Relaxed point defects in GeAsSe (Pnna)

Each is one defect in a periodic cell, named by the atoms that it adds and removes. Nearby atoms may have rearranged, and its site needn't be the most stable one. Unless it was free, the lattice is the bulk crystal's, which may come from another functional.

One interstitial Se atom (As16Ge16Se17, charge -3, atomic moments summing to 0.6 μB), loosely relaxed in r2SCAN+rVV10:
49
Lattice="10.1708 0 0 0 10.188 0 0 0 11.9067" pbc="T T T"
Se 3.678 0.156 1.04
Se 1.822 2.074 1.107
Se 0.345 8.663 1.304
As 4.657 4.272 1.44
Se 7.08 1.557 1.496
As 9.722 4.242 1.476
As 2.959 6.035 1.503
As 7.967 6.072 1.532
Se 5.594 8.511 1.572
Ge 1.457 0.078 2.736
Ge 3.64 2.441 2.912
Ge 8.711 2.524 2.955
Ge 1.276 5.075 3.049
Ge 9.132 7.721 2.964
Ge 6.317 5.076 3.06
Ge 3.969 7.57 3.144
Ge 6.316 0.018 3.184
As 9.874 0.949 4.431
As 8.172 9.36 4.521
Se 2.131 3.543 4.586
Se 7.341 3.582 4.595
Se 0.345 6.639 4.57
As 2.838 9.156 4.621
Se 5.404 6.521 4.698
As 4.583 0.7 4.839
Se 4.831 3.61 7.167
Se 3.041 6.639 7.181
As 5.537 9.372 7.165
Se 9.777 3.539 7.268
As 2.071 0.87 7.384
As 7.308 0.866 7.391
Se 7.889 6.671 7.372
As 0.361 9.238 7.372
Ge 6.212 2.554 8.788
Ge 3.896 5.08 8.789
Ge 8.861 5.095 8.802
Ge 1.542 7.589 8.76
Ge 3.856 10.169 8.837
Ge 1.033 2.525 8.881
Ge 8.889 10.095 9.035
Ge 6.394 7.693 9.051
As 2.145 4.188 10.327
As 0.454 5.977 10.273
Se 4.758 1.562 10.372
As 7.281 4.095 10.398
Se 2.901 8.63 10.397
Se 9.821 1.5 10.521
As 5.538 5.804 10.509
Se 8.102 8.543 10.617

Ge in place of one As atom (As15Ge17Se16, charge +1), loosely relaxed in r2SCAN+rVV10:
48
Lattice="10.1708 0 0 0 10.188 0 0 0 11.9067" pbc="T T T"
Se 5.463 8.628 1.226
Se 2.172 1.592 1.335
Se 7.267 1.609 1.31
Se 0.397 8.552 1.355
As 2.949 5.908 1.507
As 4.708 4.193 1.556
As 9.807 4.225 1.583
As 8.076 5.959 1.581
Ge 1.274 10.187 2.82
Ge 6.364 10.176 2.77
Ge 4.031 7.65 2.859
Ge 3.61 2.528 2.992
Ge 8.678 2.551 2.981
Ge 9.154 7.616 3.026
Ge 6.367 5.093 3.141
Ge 1.306 5.087 3.186
As 4.704 0.845 4.403
As 9.744 0.864 4.4
As 2.958 9.272 4.376
As 8 9.286 4.403
Se 7.254 3.51 4.649
Se 5.414 6.718 4.551
Se 2.243 3.513 4.672
Se 0.392 6.659 4.698
Se 7.482 6.429 7.036
Se 9.722 3.321 7.239
Se 3.178 6.649 7.202
As 0.6 9.663 7.253
As 2.358 1.209 7.603
Se 4.666 3.44 7.571
As 7.248 0.896 7.691
As 5.509 9.32 7.68
Ge 8.533 4.917 8.475
Ge 1.637 7.875 8.505
Ge 6.584 7.518 8.944
Ge 3.751 5.141 8.976
Ge 9.106 10.128 9.04
Ge 1 2.681 9.078
Ge 6.112 2.48 9.231
Ge 3.816 0.059 9.261
Ge 0.169 6.201 9.436
Se 8.566 8.108 10.35
As 7.251 4.251 10.484
As 1.802 4.579 10.486
As 5.493 5.985 10.536
Se 2.724 8.566 10.512
Se 9.839 1.498 10.669
Se 4.743 1.484 10.891

Ge in place of one As atom (As15Ge17Se16, charge -1), loosely relaxed in r2SCAN+rVV10:
48
Lattice="10.1708 0 0 0 10.188 0 0 0 11.9067" pbc="T T T"
Se 2.205 1.594 1.296
Se 7.269 1.591 1.316
Se 0.427 8.568 1.268
Se 5.501 8.57 1.299
As 4.732 4.181 1.546
As 9.81 4.179 1.531
As 2.991 5.911 1.52
As 8.065 5.91 1.503
Ge 1.291 10.181 2.771
Ge 6.376 10.174 2.797
Ge 4.055 7.619 2.942
Ge 9.151 7.618 2.911
Ge 3.601 2.542 2.979
Ge 8.686 2.544 2.98
Ge 1.29 5.084 3.132
Ge 6.379 5.093 3.145
As 4.672 0.838 4.391
As 9.771 0.844 4.381
As 2.928 9.264 4.389
As 8.038 9.257 4.382
Se 2.188 3.509 4.642
Se 0.365 6.676 4.614
Se 5.438 6.67 4.636
Se 7.292 3.519 4.651
Se 7.878 6.602 7.2
Se 4.642 3.503 7.308
Se 9.73 3.474 7.32
Se 2.878 6.723 7.269
As 7.229 0.95 7.487
As 2.161 0.991 7.544
As 0.459 9.382 7.492
As 5.477 9.365 7.463
Ge 3.715 5.113 8.785
Ge 8.9 5.16 8.8
Ge 6.541 7.651 8.855
Ge 1.025 2.622 9.005
Ge 6.115 2.592 8.951
Ge 1.433 7.661 8.965
Ge 3.825 0.041 9.101
Ge 8.91 0.038 9.053
As 5.424 6.014 10.317
As 2.076 4.302 10.419
As 7.159 4.291 10.362
Ge 0.284 6.078 10.503
Se 7.998 8.59 10.497
Se 4.811 1.537 10.632
Se 9.777 1.586 10.623
Se 2.915 8.649 10.574

Ge in place of one Se atom (As16Ge17Se15, charge +2), loosely relaxed in r2SCAN+rVV10:
48
Lattice="10.1708 0 0 0 10.188 0 0 0 11.9067" pbc="T T T"
Se 2.08 1.5 1.211
Se 5.721 8.487 1.197
Se 7.528 1.461 1.3
As 3.068 5.718 1.344
As 4.851 4.038 1.441
Se 0.317 8.255 1.676
As 9.86 4.303 1.871
As 8.091 6.032 2.105
Ge 4.155 7.484 2.658
Ge 1.144 0.005 2.757
Ge 3.633 2.382 2.828
Ge 6.499 10.1 2.753
Ge 8.712 2.506 3.098
Ge 1.589 5.125 3.247
Ge 6.244 4.919 3.277
Ge 9.159 7.627 3.61
As 2.913 9.101 4.027
As 4.76 0.769 4.347
As 9.849 0.893 4.54
Se 2.39 3.386 4.598
Se 5.218 6.576 4.608
As 7.975 9.447 4.64
Se 7.002 3.168 4.67
Ge 1.25 7.128 4.775
Se 9.716 3.547 7.141
Se 7.893 6.691 7.149
Se 2.722 6.887 7.104
Se 4.662 3.474 7.254
As 2.137 0.91 7.459
As 0.322 9.418 7.457
As 5.446 9.429 7.492
As 7.162 1.025 7.551
Ge 3.689 5.152 8.566
Ge 8.791 5.114 8.654
Ge 0.996 2.622 8.803
Ge 6.574 7.74 8.842
Ge 1.315 7.732 8.907
Ge 6.029 2.626 9.038
Ge 3.764 0.057 9.12
Ge 8.844 0.112 9.086
As 2.062 4.317 10.206
As 5.337 6.106 10.183
As 7.109 4.399 10.337
As 0.275 5.992 10.27
Se 9.799 1.712 10.533
Se 2.875 8.539 10.508
Se 8.055 8.598 10.516
Se 4.625 1.625 10.673

Ge in place of one Se atom (As16Ge17Se15, charge +4), loosely relaxed in r2SCAN+rVV10:
48
Lattice="10.1708 0 0 0 10.188 0 0 0 11.9067" pbc="T T T"
Se 2.034 1.487 1.211
Se 0.243 8.352 1.324
Se 7.315 1.686 1.366
Se 5.851 8.564 1.39
As 7.883 5.715 1.499
As 4.601 4.192 1.623
As 2.966 5.987 1.668
As 9.856 4.335 1.847
Ge 8.37 7.9 2.438
Ge 1.18 10.051 2.709
Ge 6.36 0.191 2.92
Ge 3.422 2.458 2.865
Ge 4.25 7.601 2.985
Ge 8.744 2.537 3.077
Ge 6.293 4.931 3.252
Ge 1.293 5.263 3.415
As 2.948 9.229 4.243
As 9.827 0.785 4.412
As 4.542 0.909 4.409
As 8.015 9.305 4.452
Se 2.016 3.338 4.596
Se 7.287 3.412 4.745
Se 5.485 6.593 4.727
Ge 0.481 5.779 6.036
Se 8.203 6.521 7.112
Se 4.599 3.486 7.155
Se 10.003 3.612 7.241
Se 2.6 6.673 7.169
As 5.58 9.372 7.323
As 7.255 1.004 7.359
As 2.257 0.9 7.471
As 0.452 9.406 7.472
Ge 3.789 5.118 8.634
Ge 6.751 7.767 8.733
Ge 6.064 2.592 8.821
Ge 8.917 5.051 8.862
Ge 8.911 0.173 8.974
Ge 1.297 2.564 9.012
Ge 1.378 7.753 9.045
Ge 3.933 10.144 9.048
As 5.518 6.143 10.092
As 7.105 4.263 10.294
As 2.25 4.334 10.402
As 0.395 5.971 10.44
Se 8.111 8.673 10.429
Se 4.786 1.563 10.54
Se 9.74 1.829 10.457
Se 3.051 8.513 10.529

Ge in place of one Se atom (As16Ge17Se15, charge +1, atomic moments summing to 0.6 μB), loosely relaxed in r2SCAN+rVV10:
48
Lattice="10.1708 0 0 0 10.188 0 0 0 11.9067" pbc="T T T"
Se 5.583 8.547 1.229
Se 2.055 1.438 1.28
Se 7.496 1.478 1.26
As 4.744 4.077 1.409
As 3.041 5.827 1.4
As 9.812 4.239 1.676
As 8.02 5.964 1.734
Se 0.5 8.179 1.886
Ge 6.415 10.174 2.722
Ge 3.576 2.445 2.835
Ge 4.104 7.571 2.817
Ge 8.729 2.499 3.025
Ge 1.261 10.174 2.959
Ge 6.263 4.946 3.125
Ge 1.44 5.095 3.138
Ge 8.858 7.511 3.448
As 4.757 0.89 4.313
As 3.034 9.216 4.344
Ge 0.903 7.123 4.444
As 9.76 0.866 4.544
As 7.886 9.415 4.546
Se 7.145 3.342 4.609
Se 2.292 3.449 4.575
Se 5.351 6.561 4.588
Se 9.773 3.574 7.174
Se 2.806 6.724 7.193
Se 7.949 6.707 7.196
Se 4.703 3.509 7.282
As 2.151 0.904 7.472
As 7.183 0.974 7.535
As 0.378 9.361 7.45
As 5.455 9.382 7.49
Ge 3.76 5.146 8.69
Ge 8.847 5.126 8.699
Ge 1.033 2.619 8.838
Ge 1.433 7.691 8.9
Ge 6.587 7.717 8.879
Ge 6.076 2.599 9.016
Ge 3.786 0.043 9.12
Ge 8.891 0.069 9.061
As 2.086 4.288 10.297
As 0.334 6.005 10.301
As 5.422 6.076 10.278
As 7.169 4.345 10.358
Se 9.799 1.686 10.521
Se 8.048 8.625 10.544
Se 2.863 8.602 10.57
Se 4.648 1.628 10.656

Ge in place of one Se atom (As16Ge17Se15, charge +3, atomic moments summing to 0.6 μB), loosely relaxed in r2SCAN+rVV10:
48
Lattice="10.1708 0 0 0 10.188 0 0 0 11.9067" pbc="T T T"
Se 2.055 1.479 1.218
Se 0.238 8.373 1.309
Se 7.358 1.665 1.385
Se 5.889 8.569 1.377
As 7.939 5.686 1.494
As 4.659 4.116 1.583
As 3.019 5.917 1.598
As 9.92 4.306 1.803
Ge 8.387 7.878 2.441
Ge 1.201 10.042 2.709
Ge 6.388 0.178 2.936
Ge 3.446 2.448 2.884
Ge 4.265 7.556 2.912
Ge 8.795 2.546 3.079
Ge 6.32 4.91 3.219
Ge 1.325 5.332 3.404
As 2.959 9.159 4.214
As 9.855 0.779 4.418
As 4.537 0.85 4.407
As 8.047 9.291 4.458
Se 2.085 3.403 4.587
Se 7.316 3.416 4.734
Se 5.494 6.582 4.678
Ge 0.494 5.962 6.01
Se 4.621 3.502 7.186
Se 9.965 3.699 7.183
Se 8.075 6.631 7.181
Se 2.698 6.697 7.213
As 7.209 0.943 7.379
As 5.501 9.347 7.374
As 2.209 0.902 7.462
As 0.437 9.368 7.473
Ge 3.783 5.102 8.691
Ge 6.082 2.586 8.841
Ge 8.882 5.113 8.821
Ge 6.644 7.747 8.823
Ge 1.204 2.597 8.932
Ge 8.888 0.123 8.977
Ge 1.409 7.74 9.04
Ge 3.876 0.011 9.067
As 5.479 6.084 10.203
As 7.136 4.257 10.309
Se 9.708 1.816 10.423
As 2.182 4.296 10.392
As 0.375 5.983 10.417
Se 8.063 8.682 10.472
Se 4.762 1.602 10.558
Se 3.023 8.564 10.555

As in place of one Ge atom (As17Ge15Se16, charge +1), loosely relaxed in r2SCAN+rVV10:
48
Lattice="10.1708 0 0 0 10.188 0 0 0 11.9067" pbc="T T T"
Se 2.24 1.542 1.314
Se 7.238 1.538 1.306
Se 0.422 8.534 1.288
Se 5.479 8.52 1.307
As 9.784 4.148 1.525
As 4.719 4.181 1.523
As 2.965 5.891 1.513
As 8.055 5.896 1.521
Ge 1.268 10.13 2.803
Ge 6.39 10.107 2.795
Ge 9.15 7.583 2.943
As 3.62 2.485 2.983
Ge 8.663 2.493 2.958
Ge 4.053 7.566 2.958
Ge 1.265 5.039 3.117
Ge 6.386 5.061 3.161
As 4.675 0.756 4.438
As 9.761 0.827 4.395
As 2.911 9.205 4.402
As 8.042 9.228 4.411
Se 2.217 3.448 4.624
Se 7.263 3.448 4.635
Se 0.391 6.625 4.625
Se 5.435 6.619 4.651
Se 2.89 6.692 7.211
Se 7.988 6.687 7.199
Se 4.733 3.511 7.255
Se 9.816 3.493 7.26
As 2.178 0.941 7.507
As 7.295 0.962 7.509
As 0.429 9.369 7.488
As 5.54 9.398 7.462
Ge 3.806 5.121 8.711
Ge 8.904 5.126 8.708
Ge 6.148 2.594 8.941
Ge 1.516 7.678 8.89
Ge 6.599 7.677 8.864
Ge 1.065 2.586 8.955
Ge 3.849 0.034 9.082
Ge 8.933 0.033 9.114
As 2.137 4.298 10.35
As 7.215 4.306 10.335
As 0.387 6.02 10.303
As 5.468 6.025 10.292
Se 4.731 1.623 10.591
Se 9.848 1.606 10.63
Se 2.955 8.604 10.551
Se 7.999 8.604 10.554

As in place of one Ge atom (As17Ge15Se16, charge -1), relaxed in r2SCAN+rVV10:
48
Lattice="10.1708 0 0 0 10.188 0 0 0 11.9067" pbc="T T T"
As 4.599 4.421 1.186
Se 2.183 1.565 1.321
Se 0.356 8.658 1.328
Se 7.137 1.53 1.426
As 8.124 5.943 1.443
As 2.841 6.118 1.405
Se 5.438 8.677 1.392
As 9.779 4.126 1.544
As 3.833 2.487 2.844
Ge 1.275 0.017 2.874
Ge 6.28 5.117 2.892
Ge 3.966 7.658 2.944
Ge 8.6 2.534 3.003
Ge 1.337 5.052 3.045
Ge 9.146 7.605 2.958
Ge 6.286 10.165 3.038
As 9.735 0.898 4.446
Se 2.399 3.507 4.502
Se 7.122 3.593 4.534
Se 5.395 6.599 4.52
As 2.832 9.177 4.489
As 8.07 9.234 4.472
Se 0.38 6.565 4.592
As 4.598 0.676 4.753
Se 9.801 3.565 7.297
Se 2.993 6.611 7.331
Se 7.892 6.673 7.309
As 5.558 9.398 7.304
Se 4.765 3.574 7.364
As 2.112 0.95 7.466
As 7.312 0.949 7.478
As 0.426 9.305 7.482
Ge 8.855 5.143 8.793
Ge 3.856 0.014 8.943
Ge 3.855 5.087 8.945
Ge 1.542 7.648 8.908
Ge 6.187 2.542 8.971
Ge 1.023 2.573 8.96
Ge 6.443 7.686 9.006
Ge 8.912 10.154 9.098
As 2.061 4.25 10.435
As 7.274 4.184 10.445
As 0.376 6.043 10.355
Se 4.73 1.526 10.547
Se 2.989 8.639 10.514
Se 9.809 1.561 10.609
As 5.519 5.906 10.6
Se 8.063 8.577 10.61

As in place of one Ge atom (As17Ge15Se16, charge -3), relaxed in r2SCAN+rVV10:
48
Lattice="10.1708 0 0 0 10.188 0 0 0 11.9067" pbc="T T T"
Se 1.811 2.195 0.833
Se 0.371 8.719 1.35
As 9.674 4.233 1.41
As 4.702 4.316 1.429
Se 7.025 1.558 1.53
As 2.955 6.011 1.516
As 7.975 6.044 1.538
Se 5.289 8.711 1.547
Ge 3.621 2.331 2.535
As 1.456 0.156 2.757
Ge 8.677 2.541 2.932
Ge 1.268 4.976 2.984
Ge 9.15 7.654 2.957
Ge 6.316 5.114 3.098
Ge 3.896 7.608 3.136
Ge 6.197 0.004 3.175
As 9.842 0.872 4.371
Se 2.247 3.351 4.366
Se 0.367 6.541 4.546
As 8.118 9.28 4.467
Se 7.37 3.607 4.618
Se 5.413 6.623 4.686
As 2.737 9.083 4.715
As 4.492 0.659 4.87
Se 4.802 3.543 7.247
Se 3.03 6.726 7.225
As 5.534 9.385 7.156
Se 9.956 3.587 7.339
As 7.309 0.884 7.423
Se 8.003 6.687 7.394
As 2.084 0.898 7.493
As 0.406 9.25 7.493
Ge 3.86 5.089 8.811
Ge 6.224 2.541 8.864
Ge 8.932 5.102 8.851
Ge 1.58 7.599 8.9
Ge 3.899 10.172 8.879
Ge 1.066 2.516 9.044
Ge 6.454 7.692 9.021
Ge 8.873 10.102 9.078
As 7.291 4.127 10.417
As 0.489 5.965 10.398
Se 4.759 1.544 10.455
As 2.207 4.157 10.511
As 5.565 5.853 10.455
Se 3.049 8.624 10.476
Se 9.693 1.547 10.574
Se 8.071 8.561 10.659

As in place of one Ge atom (As17Ge15Se16, charge -2, atomic moments summing to 0.6 μB), loosely relaxed in r2SCAN+rVV10:
48
Lattice="10.1708 0 0 0 10.188 0 0 0 11.9067" pbc="T T T"
Se 1.926 2.174 0.92
Se 0.295 8.654 1.309
As 9.693 4.212 1.445
Se 7.08 1.569 1.457
As 4.742 4.221 1.542
As 2.994 5.927 1.532
Se 5.323 8.639 1.461
As 7.964 5.977 1.567
As 1.417 0.045 2.723
Ge 3.523 2.414 2.732
Ge 8.692 2.508 2.945
Ge 1.251 5.007 3.02
Ge 9.104 7.628 2.96
Ge 6.229 10.171 3.032
Ge 3.943 7.575 3.094
Ge 6.351 5.073 3.181
As 9.83 0.804 4.36
As 8.053 9.267 4.448
Se 2.172 3.426 4.496
As 4.466 0.747 4.6
Se 0.373 6.597 4.558
As 2.771 9.077 4.645
Se 7.402 3.546 4.664
Se 5.439 6.64 4.701
Se 4.792 3.531 7.213
Se 2.986 6.746 7.217
Se 9.927 3.54 7.328
Se 8.062 6.694 7.321
As 5.544 9.356 7.326
As 2.129 0.898 7.512
As 7.298 0.889 7.453
As 0.416 9.288 7.511
Ge 3.833 5.092 8.732
Ge 8.95 5.102 8.814
Ge 6.199 2.562 8.873
Ge 1.568 7.629 8.917
Ge 6.544 7.66 8.933
Ge 3.885 0.001 8.989
Ge 1.088 2.533 9.036
Ge 8.901 10.173 9.104
As 7.261 4.199 10.378
As 5.52 5.914 10.357
As 0.472 5.979 10.384
Se 4.738 1.617 10.502
As 2.215 4.214 10.462
Se 3.015 8.616 10.538
Se 9.754 1.585 10.623
Se 7.98 8.622 10.617

As in place of one Se atom (As17Ge16Se15, charge +1), loosely relaxed in r2SCAN+rVV10:
48
Lattice="10.1708 0 0 0 10.188 0 0 0 11.9067" pbc="T T T"
Se 10.094 8.796 1.085
Se 2.143 1.723 1.21
Se 5.72 8.594 1.176
As 3.122 5.609 1.304
Se 7.225 1.633 1.548
As 4.903 3.94 1.618
As 8.117 5.945 1.744
As 9.848 4.22 1.765
Ge 0.942 0.17 2.469
Ge 4.207 7.396 2.507
Ge 6.333 10.101 2.927
Ge 3.57 2.397 3.042
Ge 9.229 7.714 3.05
Ge 8.67 2.594 3.211
Ge 1.498 5.193 3.17
Ge 6.388 5.04 3.276
As 2.642 8.955 3.592
As 4.344 0.459 4.44
As 9.81 0.839 4.481
Se 5.279 6.727 4.532
As 8.023 9.275 4.535
As 0.993 7.194 4.577
Se 2.283 3.544 4.686
Se 7.254 3.54 4.867
Se 9.802 3.532 7.249
Se 7.925 6.63 7.185
Se 4.72 3.495 7.331
Se 2.92 6.709 7.315
As 2.183 0.925 7.547
As 7.21 0.938 7.51
As 0.448 9.345 7.524
As 5.451 9.369 7.513
Ge 8.873 5.121 8.734
Ge 3.795 5.091 8.796
Ge 1.015 2.576 8.938
Ge 6.543 7.635 8.852
Ge 6.147 2.578 9.013
Ge 1.504 7.674 8.976
Ge 8.887 0.015 9.066
Ge 3.814 0.032 9.179
As 0.351 6.003 10.349
As 2.077 4.256 10.366
As 7.229 4.297 10.408
As 5.47 6.005 10.351
Se 7.996 8.555 10.491
Se 9.742 1.62 10.586
Se 4.742 1.61 10.674
Se 2.894 8.626 10.66

As in place of one Se atom (As17Ge16Se15, charge -1), relaxed in r2SCAN+rVV10:
48
Lattice="10.1708 0 0 0 10.188 0 0 0 11.9067" pbc="T T T"
Se 0.262 8.637 1.229
Se 2.181 1.562 1.326
Se 7.267 1.619 1.326
Se 5.438 8.602 1.271
As 2.984 5.856 1.539
As 4.741 4.155 1.574
As 9.845 4.207 1.613
As 8.091 5.915 1.559
Ge 6.338 0 2.79
Ge 1.238 10.127 2.766
Ge 4.037 7.585 2.911
Ge 3.598 2.505 3.002
Ge 8.702 2.542 2.997
Ge 9.2 7.585 3.018
Ge 6.403 5.072 3.154
Ge 1.295 5.163 3.259
As 4.652 0.804 4.385
As 9.746 0.819 4.389
As 2.846 9.16 4.369
As 7.984 9.261 4.354
Se 5.463 6.683 4.607
Se 2.231 3.493 4.668
Se 7.309 3.514 4.677
As 0.513 6.848 4.721
Se 9.822 3.509 7.243
Se 2.887 6.673 7.244
Se 8.002 6.703 7.22
Se 4.718 3.501 7.252
As 2.152 0.91 7.494
As 7.24 0.917 7.492
As 0.401 9.339 7.493
As 5.491 9.349 7.469
Ge 3.797 5.091 8.737
Ge 8.892 5.105 8.715
Ge 1.039 2.565 8.939
Ge 6.129 2.571 8.937
Ge 1.487 7.649 8.912
Ge 6.576 7.653 8.885
Ge 3.815 0.012 9.092
Ge 8.889 0.018 9.103
As 0.369 5.983 10.331
As 5.461 5.992 10.316
As 2.118 4.257 10.366
As 7.213 4.272 10.35
Se 4.698 1.617 10.592
Se 9.775 1.625 10.595
Se 2.902 8.605 10.574
Se 7.971 8.605 10.573

As in place of one Se atom (As17Ge16Se15, charge -3), loosely relaxed in r2SCAN+rVV10:
48
Lattice="10.1708 0 0 0 10.188 0 0 0 11.9067" pbc="T T T"
As 9.749 4.3 1.314
Se 5.441 8.66 1.313
Se 0.108 8.843 1.259
Se 2.093 1.543 1.433
Se 7.116 1.645 1.405
As 3.1 5.803 1.399
As 8.004 6.021 1.449
As 4.79 4.016 1.57
Ge 6.291 0.029 2.915
Ge 8.879 2.485 2.916
Ge 4.028 7.538 2.861
Ge 1.13 10.146 2.941
Ge 1.251 5.173 2.956
Ge 9.119 7.632 2.972
Ge 3.562 2.475 3.07
Ge 6.453 5.031 3.095
As 2.728 8.963 4.384
As 4.55 0.759 4.469
As 0.561 6.829 4.538
As 7.921 9.197 4.453
Se 2.119 3.615 4.569
Se 7.504 3.614 4.626
Se 5.426 6.597 4.557
As 9.669 0.74 4.676
As 0.488 9.442 7.2
Se 4.728 3.612 7.277
Se 8.12 6.619 7.314
As 2.239 0.964 7.421
As 7.207 0.967 7.405
Se 9.873 3.594 7.351
Se 2.766 6.7 7.376
As 5.512 9.33 7.437
Ge 3.755 5.142 8.811
Ge 8.957 0.001 8.864
Ge 1.115 2.527 8.941
Ge 6.132 2.594 8.916
Ge 6.622 7.65 8.855
Ge 8.998 5.111 8.962
Ge 1.296 7.744 9.084
Ge 3.821 10.166 9.061
As 5.468 6.057 10.341
As 7.159 4.27 10.413
Se 9.798 1.518 10.496
As 2.219 4.114 10.458
Se 8.06 8.646 10.464
Se 4.744 1.575 10.562
Se 3.046 8.599 10.623
As 0.489 5.831 10.652

Se in place of one Ge atom (As16Ge15Se17, charge +2), loosely relaxed in r2SCAN+rVV10:
48
Lattice="10.1708 0 0 0 10.188 0 0 0 11.9067" pbc="T T T"
Se 2.237 1.556 1.306
Se 0.481 8.539 1.333
Se 7.021 1.512 1.522
As 9.708 4.106 1.51
As 4.687 4.259 1.502
As 8.037 5.926 1.504
Se 5.383 8.585 1.479
As 2.929 5.943 1.554
Ge 1.28 10.155 2.861
Se 3.683 2.449 2.987
Ge 8.581 2.503 3.015
Ge 9.176 7.571 2.952
Ge 1.218 4.987 3.082
Ge 3.98 7.553 3.088
Ge 6.34 10.038 3.075
Ge 6.373 5.103 3.172
As 9.768 0.874 4.428
As 2.801 9.141 4.543
As 8.148 9.194 4.499
Se 2.253 3.425 4.597
Se 0.363 6.524 4.633
Se 7.257 3.537 4.694
Se 5.409 6.594 4.72
As 4.687 0.513 4.909
Se 2.814 6.616 7.142
Se 8.06 6.689 7.105
Se 4.696 3.503 7.244
Se 9.785 3.485 7.323
As 5.585 9.612 7.328
As 2.121 1.013 7.487
As 7.403 1.122 7.453
As 0.432 9.38 7.469
Ge 3.758 5.112 8.689
Ge 8.909 5.19 8.718
Ge 6.566 7.685 8.654
Ge 1.539 7.687 8.844
Ge 6.165 2.663 8.916
Ge 3.835 0.118 8.989
Ge 1.032 2.594 9.031
Ge 8.941 0.052 9.082
As 5.432 6.115 10.188
As 7.174 4.399 10.311
As 0.383 6.094 10.314
As 2.109 4.34 10.38
Se 3.08 8.594 10.423
Se 7.801 8.681 10.429
Se 4.794 1.605 10.546
Se 9.844 1.545 10.696

Se in place of one Ge atom (As16Ge15Se17, charge -2), relaxed in r2SCAN+rVV10:
48
Lattice="10.1708 0 0 0 10.188 0 0 0 11.9067" pbc="T T T"
Se 2.03 2.145 1.011
Se 10.097 8.887 0.966
Se 7.2 1.658 1.352
As 9.793 4.246 1.39
As 7.95 5.913 1.506
Se 5.332 8.679 1.48
As 4.727 4.238 1.68
As 3.057 6.037 1.665
Ge 9.06 7.728 2.695
Ge 3.4 2.539 2.826
Ge 6.332 0.093 2.896
Ge 8.869 2.487 2.864
Ge 1.238 5.111 3.038
Se 1.368 9.808 3.144
Ge 6.444 5.047 3.227
Ge 4.069 7.669 3.253
As 9.858 0.758 4.419
As 4.689 1.1 4.408
Se 0.236 6.708 4.436
As 8.011 9.247 4.355
Se 2.083 3.539 4.584
Se 7.577 3.502 4.631
Se 5.596 6.633 4.77
As 3.169 9.41 4.863
Se 4.731 3.461 7.17
Se 2.87 6.67 7.22
Se 9.897 3.481 7.311
Se 8.068 6.647 7.299
As 5.465 9.231 7.381
As 2.113 0.841 7.533
As 7.248 0.788 7.463
As 0.375 9.257 7.521
Ge 3.796 5.04 8.677
Ge 6.134 2.491 8.841
Ge 8.926 5.041 8.796
Ge 1.497 7.593 8.946
Ge 6.575 7.622 8.918
Ge 1.068 2.502 9.029
Ge 3.835 10.111 9.042
Ge 8.873 10.129 9.141
As 7.192 4.155 10.32
As 5.469 5.894 10.279
As 2.195 4.21 10.417
As 0.42 5.926 10.396
Se 4.702 1.571 10.508
Se 9.73 1.571 10.625
Se 2.942 8.561 10.582
Se 7.971 8.551 10.657

Se in place of one Ge atom (As16Ge15Se17, charge +1, atomic moments summing to 0.6 μB), relaxed in r2SCAN+rVV10:
48
Lattice="10.1708 0 0 0 10.188 0 0 0 11.9067" pbc="T T T"
As 4.662 4.47 1.217
Se 2.224 1.548 1.295
Se 0.385 8.62 1.328
Se 7.129 1.537 1.382
As 2.841 6.077 1.443
Se 5.445 8.609 1.356
As 9.758 4.129 1.532
As 8.115 5.958 1.468
Ge 1.241 0.006 2.86
Se 3.739 2.491 2.894
Ge 6.344 10.114 2.939
Ge 8.574 2.534 2.984
Ge 6.317 5.15 2.977
Ge 3.978 7.639 2.95
Ge 9.16 7.601 2.979
Ge 1.276 5.053 3.066
As 9.719 0.902 4.431
Se 2.338 3.467 4.544
As 2.83 9.188 4.459
As 8.066 9.234 4.48
Se 7.112 3.556 4.554
Se 0.391 6.574 4.636
Se 5.373 6.613 4.575
As 4.64 0.651 4.658
Se 7.913 6.641 7.24
Se 4.75 3.526 7.328
Se 9.789 3.492 7.296
Se 2.95 6.656 7.271
As 2.151 0.945 7.52
As 7.307 0.959 7.53
As 0.431 9.341 7.504
As 5.549 9.394 7.46
Ge 3.811 5.093 8.82
Ge 8.888 5.126 8.752
Ge 1.538 7.662 8.905
Ge 6.563 7.663 8.93
Ge 1.037 2.574 8.986
Ge 6.169 2.573 8.988
Ge 3.844 0.036 9.068
Ge 8.938 10.187 9.134
As 0.376 6.038 10.328
As 2.09 4.281 10.402
As 7.259 4.251 10.408
As 5.494 5.961 10.417
Se 4.738 1.587 10.609
Se 2.974 8.607 10.555
Se 7.997 8.601 10.595
Se 9.847 1.566 10.67

Se in place of one Ge atom (As16Ge15Se17, charge -1, atomic moments summing to 0.6 μB), loosely relaxed in r2SCAN+rVV10:
48
Lattice="10.1708 0 0 0 10.188 0 0 0 11.9067" pbc="T T T"
Se 10.102 8.797 0.959
Se 2.115 1.945 1.117
Se 7.228 1.646 1.368
Se 5.368 8.651 1.43
As 9.807 4.223 1.469
As 7.977 5.882 1.526
As 4.735 4.218 1.649
As 3.048 6.006 1.61
Ge 9.067 7.705 2.723
Ge 6.334 0.062 2.873
Ge 3.486 2.54 2.91
Ge 8.82 2.499 2.928
Se 1.367 9.964 2.971
Ge 1.279 5.112 3.076
Ge 6.417 5.052 3.226
Ge 4.045 7.667 3.164
As 9.834 0.763 4.431
As 4.709 1.032 4.434
Se 0.322 6.777 4.438
As 8.011 9.236 4.36
Se 2.15 3.553 4.622
Se 7.481 3.49 4.657
Se 5.535 6.653 4.731
As 3.081 9.377 4.753
Se 4.713 3.449 7.217
Se 2.863 6.645 7.248
Se 8.045 6.638 7.234
Se 9.867 3.462 7.309
As 5.475 9.29 7.403
As 7.264 0.836 7.468
As 2.135 0.871 7.548
As 0.4 9.287 7.537
Ge 3.786 5.033 8.709
Ge 8.913 5.063 8.762
Ge 6.572 7.619 8.844
Ge 6.145 2.511 8.884
Ge 1.044 2.504 9.033
Ge 1.498 7.605 8.953
Ge 3.84 10.141 9.077
Ge 8.875 10.147 9.135
As 7.185 4.218 10.32
As 5.454 5.958 10.268
As 2.153 4.217 10.413
As 0.394 5.939 10.379
Se 4.719 1.586 10.547
Se 7.931 8.538 10.583
Se 2.947 8.56 10.584
Se 9.738 1.56 10.651
